Relaxed structures from a DFT study of the asymmetric 21.8° grain boundary (1 -5 3)/(1 -17 5) (Σ21) in bcc W

They can include metastable forms and reference structures, such as a clean host or a free molecule. Learned potentials proposed many of the starting structures, and made any amorphous part.

A form of the boundary (W352), relaxed in r2SCAN:
352
Lattice="11.8573 0 0.0091 5.9286 15.0318 0.008 -0.9089 -7.7801 31.8903" pbc="T T T"
W 0 0 0
W 5.934 4.99 0.036
W 14.384 9.025 0.214
W 8.49 4.003 0.277
W 8.473 14.033 0.302
W 5.064 8.006 0.491
W 11.003 13.038 0.524
W 11.037 3.01 0.588
W 13.517 12.041 0.715
W 7.62 7.011 0.782
W 1.724 2.007 0.904
W 16.059 11.022 0.953
W 10.184 6.015 1.118
W 4.252 0.995 1.153
W 6.761 0.004 1.335
W 6.747 10.019 1.264
W 12.73 5.011 1.441
W 15.242 14.037 1.511
W 9.298 9.024 1.583
W 3.401 3.988 1.739
W 5.917 13.033 1.803
W 11.843 8.022 1.894
W 5.915 2.983 1.954
W 8.501 2.01 2.099
W 8.466 12.027 2.114
W 14.366 7.008 2.169
W 11.056 1.019 2.421
W 5.047 5.984 2.422
W 10.974 11.035 2.385
W 7.648 4.987 2.628
W 13.489 10.036 2.614
W 1.725 -0.003 2.713
W 4.168 9.027 2.842
W 10.228 4.024 3.001
W 10.174 14.034 3.039
W 6.733 8.008 3.113
W 12.65 13.055 3.181
W 12.744 3.008 3.338
W 15.201 12.065 3.289
W 9.323 7.021 3.48
W 5.885 11.025 3.606
W 3.409 1.954 3.662
W 8.529 0.049 3.863
W 5.914 0.965 3.912
W 11.859 6.046 3.882
W 8.431 10.004 3.953
W 11.045 -0.974 4.205
W 2.503 4.991 4.223
W 10.921 9.036 4.283
W 7.738 2.964 4.426
W 5.015 3.973 4.5
W 7.621 12.974 4.465
W 13.457 8.074 4.59
W 4.119 7.033 4.756
W 10.308 2.038 4.864
W 6.81 5.933 4.87
W 10.104 12.016 4.896
W 12.561 11.103 5.001
W 15.172 10.168 5.132
W 0.842 0.868 5.209
W 9.351 5.018 5.383
W 5.801 8.992 5.434
W 3.383 -0.176 5.625
W 14.407 13.186 5.593
W 8.287 7.98 5.82
W 5.909 -0.996 5.919
W 11.928 4.19 5.879
W 16.809 12.144 5.914
W 2.422 2.668 6.056
W 7.949 0.901 6.235
W 10.755 7.163 6.321
W 7.51 10.801 6.32
W 6.885 3.66 6.656
W 10.724 0.085 6.892
W 5.413 6.228 6.936
W 13.231 6.488 6.914
W 12.482 9.198 6.875
W 9.972 10.06 6.85
W 1.104 -1.696 6.988
W 4.781 1.825 6.971
W 15.365 8.486 7.04
W 9.514 3.031 7.3
W 14.139 11.307 7.305
W 3.136 4.675 7.414
W 8.085 5.867 7.639
W 9.653 12.619 7.8
W 2.104 0.4 8.022
W 6.407 8.46 7.964
W 12.185 2.708 8.114
W 16.624 10.862 8.064
W 8.686 -1.145 8.164
W 10.631 5.4 8.376
W 7.034 1.459 8.456
W 5.476 4.153 8.668
W 9.016 8.171 8.693
W 4.614 -0.187 8.945
W 3.778 6.763 8.885
W 7.287 10.848 8.947
W 12.149 12.097 8.906
W 13.986 9.358 9.049
W 11.334 -1.565 9.062
W 9.635 1.127 9.221
W 2.951 2.526 9.214
W 13.118 5.095 9.422
W 8.043 3.825 9.49
W 11.512 7.804 9.466
W 6.405 6.481 9.767
W 9.76 10.496 9.829
W 2.095 -1.817 9.962
W 4.68 9.092 9.961
W 12.22 0.803 10.118
W 14.813 11.811 10.061
W 7.096 -0.582 10.177
W 10.576 3.452 10.328
W 5.431 2.12 10.374
W 3.78 4.777 10.597
W 8.95 6.154 10.584
W 13.939 7.413 10.785
W 7.25 8.814 10.843
W 4.609 -2.187 10.939
W 12.247 10.142 10.868
W 5.509 11.49 10.987
W 9.696 -0.882 11.121
W 2.919 0.482 11.114
W 8.022 1.797 11.332
W 13.095 3.12 11.316
W 11.431 5.794 11.504
W 6.365 4.467 11.56
W 9.766 8.478 11.726
W 4.669 7.125 11.779
W 14.812 9.808 11.924
W 8.061 11.165 11.914
W 7.153 -2.559 12.018
W 0.406 -1.199 12.063
W 5.452 0.112 12.171
W 10.566 1.463 12.238
W 3.773 2.782 12.377
W 8.903 4.134 12.462
W 13.942 5.44 12.58
W 7.226 6.807 12.697
W 12.257 8.129 12.741
W 5.518 9.487 12.874
W 10.567 10.823 12.893
W 9.725 -2.876 13.019
W 2.94 -1.535 13.034
W 8.012 -0.214 13.166
W 13.101 1.127 13.206
W 6.33 2.456 13.37
W 11.419 3.795 13.408
W 4.647 5.124 13.585
W 9.746 6.469 13.616
W 14.805 7.797 13.763
W 8.055 9.147 13.821
W 13.103 10.478 13.906
W 0.414 -3.206 13.975
W 5.471 -1.882 14.051
W 10.562 -0.541 14.129
W 3.776 0.788 14.224
W 8.875 2.129 14.327
W 13.946 3.455 14.418
W 7.195 4.798 14.544
W 12.263 6.131 14.609
W 5.502 7.47 14.747
W 10.576 8.81 14.789
W 2.95 -3.545 14.947
W 15.653 10.142 14.903
W 8.016 -2.22 15.048
W 1.248 -0.875 15.104
W 6.323 0.453 15.224
W 11.41 1.794 15.286
W 4.637 3.126 15.424
W 9.728 4.466 15.491
W 14.805 5.797 15.618
W 8.044 7.138 15.7
W 13.111 8.471 15.791
W 5.486 -3.886 15.946
W 6.342 9.81 15.871
W 10.56 -2.551 16.022
W 3.791 -1.212 16.102
W 8.857 0.121 16.193
W 2.097 1.462 16.275
W 7.173 2.793 16.401
W 12.265 4.133 16.469
W 5.491 5.465 16.607
W 10.578 6.806 16.669
W 15.653 8.134 16.789
W 8.885 9.479 16.845
W 13.952 10.804 16.945
W 1.248 -2.883 16.99
W 6.326 -1.551 17.103
W 11.399 -0.211 17.146
W 4.639 1.128 17.284
W 9.707 2.461 17.349
W 2.955 3.804 17.475
W 8.026 5.13 17.566
W 13.126 6.47 17.669
W 6.339 7.8 17.764
W 11.43 9.141 17.842
W 16.487 10.465 17.918
W 3.798 -3.219 17.987
W 8.846 -1.888 18.072
W 2.097 -0.538 18.13
W 7.155 0.79 18.276
W 12.254 2.135 18.308
W 5.482 3.464 18.485
W 10.572 4.803 18.522
W 3.801 6.132 18.687
W 8.889 7.473 18.726
W 13.962 8.794 18.859
W 7.177 10.135 18.874
W 6.335 -3.564 18.999
W 11.383 -2.229 19.018
W 4.644 -0.87 19.151
W 9.676 0.452 19.196
W 2.959 1.819 19.313
W 7.999 3.125 19.431
W 13.129 4.477 19.516
W 6.335 5.796 19.655
W 11.449 7.147 19.722
W 16.496 8.458 19.83
W 9.748 9.818 19.875
W 8.84 -3.906 19.979
W 2.089 -2.549 19.969
W 12.232 0.134 20.113
W 7.136 -1.219 20.167
W 10.536 2.792 20.333
W 5.47 1.465 20.388
W 3.806 4.139 20.577
W 8.88 5.461 20.561
W 13.982 6.777 20.779
W 7.205 8.141 20.771
W 11.393 -4.231 20.906
W 4.655 -2.883 21.025
W 9.652 -1.555 21.05
W 12.292 9.446 20.954
W 2.962 -0.154 21.107
W 7.952 1.105 21.309
W 13.121 2.482 21.296
W 11.47 5.139 21.519
W 6.326 3.807 21.564
W 9.805 7.84 21.716
W 2.088 -4.552 21.832
W 4.681 6.456 21.775
W 12.222 -1.833 21.932
W 14.807 9.076 21.931
W 7.141 -3.237 22.063
W 10.497 0.778 22.126
W 5.389 -0.545 22.427
W 8.859 3.434 22.403
W 3.784 2.163 22.47
W 13.951 4.733 22.679
W 7.267 6.132 22.672
W 2.915 -2.099 22.843
W 5.567 8.824 22.831
W 9.614 -3.589 22.946
W 12.288 7.446 22.948
W 4.753 -4.838 22.987
W 13.124 0.496 23.007
W 7.885 -0.912 23.2
W 11.426 3.106 23.225
W 9.867 5.8 23.437
W 6.27 1.859 23.517
W 8.216 8.403 23.729
W 0.277 -3.603 23.829
W 4.716 4.551 23.779
W 10.494 -1.201 23.928
W 14.797 6.859 23.871
W 7.248 -5.36 24.092
W 8.817 1.392 24.254
W 13.765 2.584 24.479
W 2.763 -4.048 24.588
W 7.388 4.228 24.593
W 1.537 -1.227 24.853
W 12.12 5.434 24.922
W 15.797 8.954 24.905
W 6.93 -2.801 25.043
W 4.42 -1.939 25.018
W 3.67 0.771 24.979
W 11.488 1.031 24.957
W 6.177 7.173 25.001
W 10.016 3.599 25.237
W 9.392 -3.542 25.573
W 6.147 0.095 25.572
W 8.952 6.358 25.658
W 14.479 4.591 25.837
W 0.093 -4.885 25.978
W 4.973 3.069 26.014
W 10.993 8.255 25.974
W 8.614 -0.721 26.073
W 2.494 -5.927 26.3
W 13.518 7.435 26.267
W 11.101 -1.733 26.459
W 7.551 2.241 26.509
W 16.059 6.391 26.684
W 1.73 -2.909 26.761
W 4.34 -3.844 26.892
W 6.797 -4.757 26.996
W 10.092 1.326 27.023
W 6.594 5.22 27.028
W 12.782 0.226 27.136
W 3.444 -0.816 27.303
W 9.281 -5.715 27.427
W 11.887 3.286 27.393
W 9.164 4.295 27.467
W 5.98 -1.777 27.61
W 14.399 2.268 27.67
W 5.857 8.233 27.688
W 8.47 -2.745 27.94
W 5.042 1.213 28.011
W 10.988 6.294 27.981
W 8.373 7.21 28.03
W 13.493 5.305 28.231
W 11.016 -3.766 28.287
W 7.579 0.238 28.413
W 1.7 -4.806 28.603
W 4.157 4.25 28.555
W 4.252 -5.796 28.712
W 10.168 -0.749 28.78
W 6.728 -6.775 28.853
W 6.673 3.235 28.892
W 12.733 -1.768 29.051
W 15.176 7.262 29.18
W 3.413 -2.777 29.279
W 9.253 2.271 29.265
W 5.927 -3.776 29.508
W 11.855 1.275 29.47
W 5.845 6.24 29.472
W 2.536 0.251 29.724
W 8.435 -4.768 29.779
W 8.4 5.249 29.793
W 10.987 4.276 29.938
W 5.058 -0.764 29.999
W 10.985 -5.774 30.09
W 13.501 3.271 30.154
W 7.603 -1.765 30.31
W 1.659 -6.778 30.382
W 4.171 2.248 30.452
W 10.155 -2.76 30.629
W 10.14 7.255 30.558
W 12.649 6.264 30.74
W 6.717 1.244 30.775
W 0.842 -3.763 30.939
W 15.178 5.252 30.989
W 9.281 0.248 31.111
W 3.384 -4.782 31.177
W 5.864 4.249 31.305
W 5.898 -5.779 31.369
W 11.837 -0.748 31.402
W 8.428 -6.774 31.59
W 8.411 3.256 31.616
W 2.518 -1.766 31.679
W 10.967 2.268 31.857

A form of the boundary (W352), relaxed in r2SCAN:
352
Lattice="11.8573 0 -0.0025 5.9286 15.0318 0.002 -0.8837 -7.7806 31.9219" pbc="T T T"
W 0 0 0
W 5.938 4.997 0.034
W 14.386 9.024 0.214
W 8.49 4.009 0.28
W 8.467 14.026 0.298
W 5.064 8.006 0.495
W 10.997 13.032 0.516
W 11.04 3.015 0.587
W 13.514 12.036 0.721
W 7.622 7.01 0.787
W 1.722 2.01 0.896
W 16.06 11.018 0.961
W 4.256 0.992 1.139
W 10.185 6.017 1.119
W 6.771 0.004 1.323
W 6.747 10.017 1.269
W 12.73 5.013 1.444
W 15.252 14.04 1.504
W 9.299 9.024 1.588
W 3.401 3.992 1.723
W 5.916 13.031 1.801
W 11.842 8.023 1.897
W 5.915 2.979 1.953
W 8.507 2.02 2.104
W 8.456 12.02 2.113
W 14.365 7.009 2.173
W 11.063 1.026 2.423
W 5.051 5.985 2.424
W 10.969 11.035 2.39
W 7.648 4.983 2.643
W 13.485 10.033 2.621
W 1.73 -0.003 2.71
W 4.168 9.028 2.851
W 10.227 4.025 3.008
W 10.169 14.021 3.01
W 6.733 8.008 3.123
W 12.649 13.056 3.163
W 12.757 3.011 3.336
W 15.208 12.065 3.284
W 9.323 7.019 3.488
W 3.418 1.947 3.625
W 5.881 11.028 3.618
W 8.54 0.057 3.839
W 5.915 0.931 3.885
W 11.862 6.046 3.887
W 8.433 10.008 3.964
W 11.058 -0.965 4.207
W 2.521 4.987 4.223
W 10.921 9.044 4.294
W 7.716 2.946 4.455
W 5.027 3.975 4.451
W 7.611 12.973 4.457
W 13.452 8.085 4.598
W 4.125 7.045 4.762
W 10.316 2.053 4.868
W 6.81 5.931 4.884
W 10.088 12.036 4.904
W 12.542 11.14 5.007
W 15.164 10.182 5.144
W 0.874 0.877 5.204
W 9.357 5.014 5.394
W 5.798 9.006 5.448
W 14.388 13.204 5.544
W 3.474 -0.23 5.664
W 8.293 7.99 5.832
W 11.951 4.178 5.881
W 16.788 12.174 5.938
W 2.484 2.655 6.027
W 7.993 0.882 6.257
W 10.764 7.161 6.326
W 7.498 10.82 6.337
W 5.038 1.787 6.38
W 6.915 3.686 6.708
W 6.071 -1.056 6.822
W 10.758 0.106 6.889
W 5.398 6.225 6.946
W 13.236 6.477 6.913
W 12.48 9.199 6.885
W 9.964 10.07 6.86
W 1.132 -1.681 6.994
W 15.354 8.497 7.051
W 9.527 3.033 7.32
W 14.095 11.336 7.293
W 3.145 4.658 7.436
W 8.092 5.877 7.65
W 9.638 12.592 7.849
W 2.142 0.418 8.008
W 6.397 8.459 7.971
W 12.198 2.703 8.126
W 16.599 10.867 8.071
W 8.752 -1.197 8.173
W 10.637 5.397 8.385
W 7.018 1.46 8.465
W 5.468 4.15 8.699
W 9.012 8.172 8.708
W 3.771 6.765 8.897
W 12.153 12.071 8.946
W 4.592 -0.151 8.976
W 7.272 10.844 8.961
W 11.349 -1.563 9.066
W 13.972 9.368 9.062
W 9.633 1.12 9.223
W 2.957 2.539 9.254
W 13.116 5.101 9.432
W 8.042 3.822 9.51
W 11.509 7.804 9.473
W 6.395 6.477 9.779
W 9.749 10.485 9.859
W 2.09 -1.813 9.979
W 4.673 9.094 9.971
W 12.224 0.802 10.119
W 14.811 11.802 10.077
W 7.099 -0.594 10.162
W 10.576 3.453 10.341
W 5.431 2.124 10.403
W 3.775 4.782 10.619
W 8.947 6.153 10.597
W 13.935 7.417 10.798
W 7.241 8.811 10.858
W 12.243 10.133 10.899
W 4.599 -2.191 10.969
W 5.506 11.49 10.998
W 9.696 -0.885 11.127
W 2.922 0.487 11.133
W 8.022 1.79 11.339
W 13.094 3.121 11.325
W 11.429 5.794 11.518
W 6.366 4.47 11.583
W 9.76 8.476 11.744
W 4.665 7.124 11.793
W 14.809 9.807 11.941
W 8.055 11.16 11.933
W 7.154 -2.556 12.03
W 0.402 -1.198 12.074
W 5.457 0.109 12.184
W 10.567 1.461 12.245
W 3.774 2.783 12.401
W 8.902 4.132 12.477
W 13.939 5.441 12.596
W 7.222 6.808 12.711
W 12.253 8.129 12.758
W 5.514 9.486 12.89
W 10.563 10.821 12.916
W 9.723 -2.876 13.032
W 2.936 -1.533 13.05
W 8.013 -0.215 13.173
W 13.098 1.127 13.219
W 6.33 2.453 13.384
W 11.416 3.794 13.423
W 4.645 5.125 13.604
W 9.744 6.469 13.631
W 14.801 7.797 13.78
W 8.05 9.146 13.838
W 13.101 10.48 13.924
W 0.41 -3.206 13.99
W 5.469 -1.882 14.065
W 10.559 -0.541 14.141
W 3.776 0.788 14.242
W 8.875 2.127 14.337
W 13.942 3.456 14.434
W 7.193 4.798 14.562
W 12.259 6.13 14.625
W 5.499 7.47 14.762
W 10.571 8.809 14.808
W 15.651 10.142 14.918
W 2.946 -3.546 14.964
W 8.014 -2.219 15.061
W 1.246 -0.874 15.119
W 6.323 0.453 15.238
W 11.408 1.794 15.297
W 4.634 3.125 15.441
W 9.726 4.465 15.507
W 14.803 5.798 15.634
W 8.039 7.136 15.719
W 13.107 8.469 15.808
W 6.338 9.809 15.887
W 5.483 -3.887 15.962
W 10.558 -2.551 16.037
W 3.789 -1.211 16.115
W 8.857 0.122 16.205
W 2.093 1.461 16.289
W 7.17 2.793 16.417
W 12.261 4.133 16.482
W 5.487 5.464 16.627
W 10.572 6.805 16.686
W 15.65 8.132 16.805
W 8.881 9.477 16.863
W 1.245 -2.884 17.005
W 13.95 10.804 16.959
W 6.325 -1.551 17.116
W 11.397 -0.212 17.162
W 4.637 1.128 17.298
W 9.703 2.46 17.361
W 2.954 3.802 17.49
W 8.021 5.131 17.586
W 13.119 6.47 17.681
W 6.336 7.799 17.782
W 11.426 9.14 17.859
W 16.486 10.464 17.934
W 3.795 -3.222 18
W 8.845 -1.888 18.085
W 2.095 -0.539 18.144
W 7.152 0.79 18.292
W 12.25 2.133 18.32
W 5.479 3.464 18.501
W 10.566 4.805 18.539
W 3.797 6.131 18.704
W 8.883 7.473 18.75
W 13.96 8.791 18.873
W 7.172 10.134 18.891
W 6.333 -3.563 19.008
W 11.381 -2.228 19.033
W 4.642 -0.871 19.165
W 9.674 0.45 19.212
W 2.956 1.817 19.327
W 7.994 3.126 19.446
W 13.122 4.475 19.522
W 6.328 5.797 19.678
W 11.439 7.149 19.739
W 16.493 8.456 19.849
W 9.742 9.814 19.893
W 8.841 -3.902 19.99
W 2.087 -2.549 19.982
W 12.231 0.134 20.13
W 7.136 -1.218 20.179
W 10.529 2.788 20.34
W 5.467 1.464 20.406
W 3.802 4.137 20.598
W 8.874 5.468 20.584
W 13.974 6.771 20.79
W 7.199 8.143 20.797
W 11.389 -4.232 20.925
W 4.652 -2.875 21.024
W 12.297 9.449 20.954
W 9.654 -1.553 21.066
W 2.961 -0.159 21.125
W 7.948 1.105 21.326
W 13.121 2.476 21.304
W 11.464 5.134 21.52
W 6.32 3.805 21.583
W 2.085 -4.544 21.846
W 4.671 6.456 21.805
W 9.797 7.852 21.762
W 14.805 9.071 21.944
W 12.222 -1.836 21.952
W 7.147 -3.227 22.065
W 10.5 0.781 22.144
W 8.853 3.436 22.413
W 5.387 -0.546 22.451
W 3.78 2.157 22.491
W 13.938 4.719 22.669
W 7.262 6.138 22.7
W 2.923 -2.11 22.861
W 12.304 7.409 22.947
W 5.546 8.821 22.858
W 4.743 -4.813 22.978
W 9.623 -3.586 22.963
W 13.125 0.493 23.027
W 7.884 -0.914 23.215
W 11.428 3.108 23.224
W 6.259 1.861 23.538
W 9.878 5.799 23.458
W 4.697 4.555 23.798
W 8.144 8.455 23.751
W 0.297 -3.609 23.852
W 14.753 6.84 23.916
W 10.498 -1.201 23.952
W 7.258 -5.333 24.075
W 8.803 1.381 24.273
W 13.751 2.6 24.488
W 2.8 -4.078 24.63
W 7.369 4.225 24.603
W 1.542 -1.238 24.872
W 15.763 8.939 24.929
W 4.416 -1.941 25.038
W 3.66 0.781 25.011
W 11.497 1.033 24.978
W 6.137 7.152 25.035
W 6.931 -2.812 25.063
W 10.824 8.314 25.101
W 9.981 3.572 25.215
W 11.857 5.471 25.543
W 9.398 -3.562 25.586
W 6.131 0.097 25.597
W 8.902 6.376 25.666
W 14.411 4.603 25.896
W 0.108 -4.916 25.986
W 4.945 3.08 26.042
W 8.603 -0.732 26.092
W 13.422 7.488 26.259
W 2.507 -5.946 26.379
W 11.097 -1.748 26.475
W 7.538 2.244 26.53
W 16.022 6.381 26.72
W 1.731 -2.924 26.779
W 4.353 -3.882 26.916
W 6.807 -4.778 27.019
W 10.085 1.327 27.039
W 6.579 5.205 27.055
W 12.77 0.213 27.161
W 3.444 -0.826 27.326
W 9.284 -5.715 27.466
W 11.868 3.283 27.473
W 9.179 4.312 27.469
W 5.975 -1.786 27.629
W 14.375 2.271 27.701
W 5.838 8.223 27.716
W 8.463 -2.75 27.959
W 5.033 1.212 28.036
W 10.981 6.327 28.038
W 8.356 7.201 28.084
W 11.015 -3.77 28.305
W 13.478 5.312 28.299
W 7.572 0.239 28.435
W 1.687 -4.807 28.639
W 4.139 4.247 28.588
W 4.246 -5.798 28.76
W 10.163 -0.75 28.8
W 6.727 -6.763 28.913
W 6.668 3.233 28.915
W 12.728 -1.769 29.072
W 15.165 7.261 29.213
W 3.41 -2.775 29.302
W 9.247 2.275 29.28
W 5.926 -3.777 29.533
W 11.844 1.273 29.499
W 5.832 6.233 29.501
W 8.439 -4.762 29.81
W 2.53 0.249 29.75
W 8.389 5.238 29.819
W 5.054 -0.765 30.026
W 10.98 4.279 29.97
W 10.98 -5.773 30.123
W 13.495 3.266 30.201
W 7.597 -1.766 30.335
W 1.644 -6.782 30.42
W 4.166 2.245 30.48
W 10.125 7.254 30.6
W 10.149 -2.759 30.655
W 6.711 1.241 30.804
W 12.64 6.266 30.784
W 0.835 -3.76 30.963
W 15.174 5.248 31.028
W 9.273 0.248 31.136
W 3.382 -4.778 31.202
W 5.855 4.243 31.336
W 5.898 -5.774 31.407
W 11.832 -0.747 31.428
W 8.429 -6.768 31.625
W 8.405 3.249 31.644
W 2.51 -1.766 31.709
W 10.957 2.261 31.89
